Relaxed structures: Pm-3m TiTc(100) on I4/mmm ZrAl3(001)

8 cells of TiTc(100) on 5 of ZrAl3(001), with [01-1] along [2-10]; the film is strained by +2.2% and +2.2% in the plane and −1.4% along its normal. The learned potential PET-MAD placed the film on the substrate, for up to three pairs of terminations. DFT then relaxed up to 6 Å on each side of the interface, with the rest of the substrate held and the rest of the film rigid, and the same atoms of each slab alone.

The interface (60 Al, 32 Tc, 32 Ti and 20 Zr atoms), relaxed in r2SCAN+rVV10:
144
Lattice="3.994 7.988 0 -7.988 3.994 0 0 0 40.32" pbc="T T F"
Al -2 1.998 6.615
Al -5.994 5.992 6.615
Al -2 5.992 6.615
Al 1.994 5.992 6.615
Al -2 9.986 6.615
Zr -3.996 3.992 6.787
Zr -0.002 3.992 6.787
Zr -3.996 7.986 6.787
Zr -0.002 7.986 6.787
Zr 3.993 7.986 6.787
Al -3.994 1.996 8.742
Al 0 1.996 8.742
Al -5.99 3.995 8.742
Al -1.996 3.995 8.742
Al -3.994 5.99 8.742
Al 0 5.99 8.742
Al -5.99 7.989 8.742
Al -1.996 7.989 8.742
Al 1.998 7.989 8.742
Al -3.994 9.984 8.742
Zr -7.984 3.992 10.759
Zr -3.99 3.992 10.759
Zr 0.004 3.992 10.759
Zr -3.99 7.986 10.759
Zr 0.004 7.986 10.759
Al -1.994 1.995 10.928
Al -5.988 5.989 10.928
Al -1.994 5.989 10.928
Al 2 5.989 10.928
Al -1.994 9.983 10.928
Al -3.994 1.997 13.017
Al 0 1.997 13.017
Al -5.991 3.994 13.017
Al -1.997 3.994 13.017
Al 1.997 3.994 13.017
Al -3.994 5.991 13.017
Al 0 5.991 13.017
Al -1.997 7.988 13.017
Al 1.997 7.988 13.017
Al -3.994 9.985 13.017
Al 0 0 15.159
Al -3.994 3.994 15.159
Al 0 3.994 15.159
Al -3.994 7.988 15.159
Al 0 7.988 15.159
Zr -1.997 1.997 15.271
Zr -5.991 5.991 15.271
Zr -1.997 5.991 15.271
Zr 1.997 5.991 15.271
Zr -1.997 9.985 15.271
Al -3.971 1.987 17.334
Al -0.042 2.005 17.319
Al -6.005 3.974 17.281
Al -1.996 3.996 17.321
Al 1.985 3.985 17.276
Al -3.984 6.001 17.273
Al -0.009 6.005 17.321
Al -1.98 7.993 17.321
Al 1.981 8.018 17.337
Al -3.982 9.99 17.295
Al -4.009 4.026 19.192
Zr -6.047 5.942 19.289
Zr 2.015 5.987 19.295
Al -3.986 8.007 19.305
Al 0.003 4.009 19.369
Zr -2.002 6.002 19.411
Al 0.015 7.977 19.437
Al 3.943 7.984 19.414
Zr -1.967 9.988 19.406
Zr -2.02 2.059 19.54
Al -4.112 6.266 21.306
Al -6.062 7.798 21.306
Al -6.444 3.845 21.539
Al -3.942 9.854 21.463
Al -0.074 2.043 21.839
Al -3.783 3.71 21.833
Al -2.068 7.91 21.774
Al -0.983 4.692 21.917
Al 0.758 8.853 21.967
Al 1.539 6.054 22.152
Tc -5.794 5.498 23.119
Tc 2.997 7.87 23.069
Tc -1.296 9.974 23.078
Tc -2.057 2.78 23.279
Tc -2.853 5.817 23.306
Tc -4.366 8.348 23.301
Tc -0.29 6.938 23.41
Tc 0.844 3.923 23.576
Ti -3.116 10.907 24.64
Ti -4.097 3.893 24.744
Ti -0.142 1.847 24.809
Ti -2.142 7.935 24.824
Ti 0.844 8.916 24.797
Ti -1.163 4.864 24.902
Ti 1.888 5.967 24.875
Ti -5.06 6.87 25.06
Tc -2.132 2.876 26.339
Tc -6.103 4.885 26.281
Tc 2.898 7.899 26.272
Tc -4.096 8.928 26.324
Tc -1.146 9.928 26.268
Tc 0.848 3.936 26.393
Tc -3.077 5.875 26.371
Tc -0.108 6.934 26.361
Ti -0.115 1.89 27.832
Ti -4.119 3.896 27.822
Ti -2.091 7.918 27.839
Ti 0.885 8.917 27.821
Ti -3.093 10.903 27.793
Ti -1.115 4.914 27.879
Ti 1.902 5.938 27.856
Ti -5.101 6.9 27.91
Tc -2.103 2.912 29.379
Tc 0.893 3.91 29.379
Tc -6.097 4.909 29.379
Tc -3.101 5.907 29.379
Tc -0.106 6.905 29.379
Tc 2.89 7.904 29.379
Tc -4.1 8.902 29.379
Tc -1.104 9.901 29.379
Ti -0.103 1.916 30.843
Ti -4.097 3.913 30.843
Ti -1.102 4.911 30.843
Ti 1.894 5.91 30.843
Ti -5.096 6.908 30.843
Ti -2.1 7.907 30.843
Ti 0.895 8.905 30.843
Ti -3.099 10.902 30.843
Tc -2.099 2.912 32.487
Tc 0.897 3.911 32.487
Tc -6.093 4.909 32.487
Tc -3.097 5.908 32.487
Tc -0.102 6.906 32.487
Tc 2.894 7.905 32.487
Tc -4.096 8.903 32.487
Tc -1.1 9.902 32.487
Ti -0.102 1.911 33.736
Ti -4.096 3.908 33.736
Ti -1.1 4.907 33.736
Ti 1.895 5.905 33.736
Ti -5.094 6.904 33.736
Ti -2.099 7.902 33.736
Ti 0.897 8.901 33.736
Ti -3.097 10.898 33.736

The strained slab of Pm-3m TiTc(100) alone (32 Tc and 32 Ti atoms), relaxed in r2SCAN+rVV10:
64
Lattice="3.994 7.988 0 -7.988 3.994 0 0 0 24" pbc="T T F"
Tc -1.901 3.36 6.864
Tc 0.693 3.604 6.865
Tc -5.931 5.341 6.866
Tc -3.303 5.606 6.859
Tc 0.091 7.36 6.857
Tc 2.722 7.623 6.868
Tc -3.907 9.365 6.864
Tc -1.31 9.608 6.862
Ti -0.135 1.939 8.361
Ti -4.125 3.948 8.357
Ti -1.085 5.032 8.354
Ti 1.867 5.956 8.355
Ti -5.081 7.015 8.356
Ti -2.126 7.935 8.353
Ti 0.913 9.016 8.358
Ti -3.077 11.024 8.365
Tc -2.096 3.008 9.811
Tc 0.882 3.968 9.807
Tc -6.091 5.004 9.818
Tc -3.113 5.967 9.814
Tc -0.1 7.001 9.812
Tc 2.88 7.961 9.819
Tc -4.095 8.999 9.808
Tc -1.114 9.959 9.811
Ti -1.1 4.995 11.349
Ti 1.883 5.974 11.35
Ti -5.096 6.993 11.35
Ti -2.111 7.974 11.348
Ti 0.893 8.988 11.35
Ti -0.115 1.984 11.352
Ti -4.105 3.978 11.351
Ti -3.097 10.983 11.353
Tc -2.104 2.99 12.874
Tc 0.891 3.989 12.874
Tc -6.098 4.987 12.874
Tc -3.103 5.986 12.874
Tc -0.107 6.984 12.874
Tc 2.888 7.983 12.874
Tc -4.101 8.981 12.874
Tc -1.106 9.98 12.874
Ti -0.105 1.994 14.338
Ti -4.099 3.991 14.338
Ti -1.103 4.99 14.338
Ti 1.892 5.988 14.338
Ti -5.097 6.987 14.338
Ti -2.102 7.985 14.338
Ti 0.894 8.984 14.338
Ti -3.1 10.981 14.338
Tc -2.1 2.991 15.982
Tc 0.895 3.989 15.982
Tc -6.094 4.988 15.982
Tc -3.099 5.986 15.982
Tc -0.103 6.985 15.982
Tc 2.892 7.983 15.982
Tc -4.097 8.982 15.982
Tc -1.102 9.98 15.982
Ti -0.103 1.99 17.231
Ti -4.097 3.987 17.231
Ti -1.102 4.985 17.231
Ti 1.894 5.984 17.231
Ti -5.095 6.982 17.231
Ti -2.1 7.981 17.231
Ti 0.896 8.979 17.231
Ti -3.098 10.976 17.231

The interface (60 Al, 32 Tc, 32 Ti and 20 Zr atoms), relaxed in r2SCAN+rVV10:
144
Lattice="3.994 7.988 0 -7.988 3.994 0 0 0 40.96" pbc="T T F"
Al -0.006 1.996 6.807
Al -5.994 3.993 6.808
Al -2 3.993 6.808
Al 1.994 3.993 6.808
Al -4 5.99 6.807
Al -0.006 5.99 6.807
Al -2 7.987 6.808
Al 1.994 7.987 6.808
Al -4 9.984 6.807
Al -0.006 9.984 6.807
Al -3.999 3.994 8.912
Al -0.005 3.994 8.912
Al -3.999 7.988 8.912
Al -0.005 7.988 8.912
Al 3.989 7.988 8.912
Zr -2.001 1.996 9.008
Zr -5.995 5.99 9.008
Zr -2.001 5.99 9.008
Zr 1.993 5.99 9.008
Zr -2.001 9.984 9.008
Al -0.003 1.997 11.042
Al -5.995 3.994 11.041
Al -2.001 3.994 11.041
Al 1.994 3.994 11.041
Al -3.998 5.99 11.042
Al -0.003 5.991 11.042
Al -2.001 7.988 11.041
Al 1.994 7.988 11.041
Al -3.998 9.985 11.042
Al -0.004 9.985 11.042
Zr -1.997 1.997 13.06
Zr -5.991 5.991 13.06
Zr -1.997 5.991 13.06
Zr 1.997 5.991 13.06
Zr -1.997 9.985 13.06
Al 0 0 13.172
Al -3.994 3.994 13.172
Al 0 3.994 13.172
Al -3.994 7.988 13.172
Al 0 7.988 13.172
Al -3.994 1.997 15.313
Al 0 1.997 15.313
Al -5.991 3.994 15.313
Al -1.997 3.994 15.313
Al 1.997 3.994 15.313
Al -3.994 5.991 15.313
Al 0 5.991 15.313
Al -1.997 7.988 15.313
Al 1.997 7.988 15.313
Al -3.994 9.985 15.313
Al -5.991 5.997 17.443
Al -1.998 5.997 17.417
Al -1.997 9.986 17.44
Al -1.998 1.994 17.454
Al 1.994 5.992 17.454
Zr -3.99 11.972 17.541
Zr -3.997 4.009 17.567
Zr -0.003 4.003 17.557
Zr -3.983 7.996 17.584
Zr -0.013 7.978 17.564
Al 0.006 1.977 19.59
Al -6.019 4.023 19.613
Al -2.001 4.045 19.577
Al 1.982 3.997 19.631
Al -3.978 6.043 19.615
Al 2.017 7.936 19.591
Al -0.064 9.962 19.597
Al -0.028 5.977 19.652
Al -1.963 7.958 19.684
Al -3.949 10.021 19.654
Al -2.064 2.035 21.342
Al -5.942 6.008 21.548
Zr -3.998 4.039 21.625
Al 1.925 5.881 21.558
Al -1.96 9.982 21.703
Zr -0.133 3.857 21.818
Zr -3.97 8.086 21.76
Zr -0.063 0.099 21.947
Zr 0.191 7.956 21.854
Al -2.008 6.085 22.354
Tc -5.874 3.535 23.714
Tc -2.067 1.517 23.788
Tc -2.641 3.938 23.812
Tc 0.107 5.495 23.774
Tc -4.297 6.546 23.75
Tc 2.793 6.513 23.816
Tc -1.368 8.351 23.752
Tc 1.124 2.356 23.885
Ti -3.092 9.24 25.161
Ti -0.029 0.316 25.271
Ti -4.125 2.268 25.334
Ti 2.013 4.339 25.291
Ti -2.017 6.242 25.321
Ti 0.896 7.369 25.292
Ti -0.883 3.323 25.374
Ti -5.01 5.162 25.512
Tc -2.035 1.284 26.81
Tc -6.048 3.247 26.824
Tc -2.989 4.246 26.831
Tc -0.013 5.311 26.815
Tc 2.987 6.295 26.767
Tc -4.027 7.269 26.778
Tc -1.067 8.279 26.783
Tc 0.968 2.308 26.863
Ti -0.04 0.282 28.324
Ti -4.018 2.281 28.332
Ti -1.034 3.286 28.346
Ti 1.981 4.306 28.324
Ti -2.024 6.293 28.329
Ti 0.972 7.286 28.315
Ti -3.025 9.268 28.295
Ti -5.031 5.29 28.381
Tc -2.027 1.3 29.865
Tc 0.968 2.298 29.865
Tc -6.021 3.297 29.865
Tc -3.026 4.295 29.865
Tc -0.03 5.294 29.865
Tc 2.965 6.292 29.865
Tc -4.024 7.291 29.865
Tc -1.029 8.289 29.865
Ti -0.028 0.304 31.329
Ti -4.022 2.301 31.329
Ti -1.026 3.299 31.329
Ti 1.969 4.298 31.329
Ti -5.02 5.296 31.329
Ti -2.025 6.295 31.329
Ti 0.971 7.293 31.329
Ti -3.023 9.29 31.329
Tc -2.023 1.301 32.974
Tc 0.972 2.299 32.974
Tc -6.017 3.297 32.974
Tc -3.022 4.296 32.974
Tc -0.026 5.294 32.974
Tc 2.969 6.293 32.974
Tc -4.02 7.291 32.974
Tc -1.025 8.29 32.974
Ti -0.026 0.299 34.223
Ti -4.02 2.296 34.223
Ti -1.025 3.295 34.223
Ti 1.971 4.293 34.223
Ti -5.019 5.292 34.223
Ti -2.023 6.29 34.223
Ti 0.973 7.289 34.223
Ti -3.022 9.286 34.223
